Relaxed crystal structures

La2Ni (C2/m), relaxed in r2SCAN:
{"group": "C2/m", "cell": {"a": 12.952, "b": 3.843, "c": 8.563, "beta": 127.25}, "sites": [["La", "4i", 0.086, 0, 0.397], ["La", "4i", 0.3291, 0, 0.923], ["Ni", "4i", 0.3763, 0, 0.3133]]}

Ni5Zn3 (Cmmm), relaxed in r2SCAN:
{"group": "Cmmm", "cell": {"a": 6.7, "b": 7.336, "c": 3.675}, "sites": [["Ni", "2a", 0, 0, 0], ["Ni", "4e", 0.25, 0.25, 0], ["Ni", "4h", 0.2527, 0, 0.5], ["Zn", "2b", 0.5, 0, 0], ["Zn", "4j", 0, 0.2405, 0.5]]}

CaNi2SiP (P4/nmm), relaxed in r2SCAN:
{"group": "P4/nmm", "origin": 2, "cell": {"a": 3.867, "c": 9.582}, "sites": [["Ca", "2c", 0.25, 0.25, 0.2448], ["Ni", "2a", 0.75, 0.25, 0], ["Ni", "2c", 0.25, 0.25, 0.6329], ["Si", "2b", 0.75, 0.25, 0.5], ["P", "2c", 0.25, 0.25, 0.8702]]}

CaNi2SiP (I4mm), relaxed in r2SCAN:
{"group": "I4mm", "cell": {"a": 3.919, "c": 9.458}, "sites": [["Ca", "2a", 0, 0, 0], ["Ni", "4b", 0, 0.5, 0.2458], ["Si", "2a", 0, 0, 0.3709], ["P", "2a", 0, 0, 0.6239]]}

Ni2SiP (Pmc21), relaxed in r2SCAN:
{"group": "Pmc2_1", "cell": {"a": 3.343, "b": 5.71, "c": 5.022}, "sites": [["Ni", "2a", 0, 0.9504, 0.008], ["Ni", "2b", 0.5, 0.5558, 0.9979], ["Si", "2a", 0, 0.3309, 0.1843], ["P", "2b", 0.5, 0.1754, 0.8167]]}

La2Ni (Pnma), relaxed in r2SCAN:
{"group": "Pnma", "cell": {"a": 7.085, "b": 5.274, "c": 8.671}, "sites": [["La", "4c", 0.5093, 0.25, 0.6606], ["La", "4c", 0.6312, 0.25, 0.1075], ["Ni", "4c", 0.2473, 0.25, 0.0633]]}

Pr2Ni (Pnma), no spin, relaxed in r2SCAN:
{"group": "Pnma", "cell": {"a": 7.119, "b": 5.054, "c": 8.739}, "sites": [["Pr", "4c", 0.5092, 0.25, 0.6609], ["Pr", "4c", 0.6355, 0.25, 0.0987], ["Ni", "4c", 0.2456, 0.25, 0.0772]]}
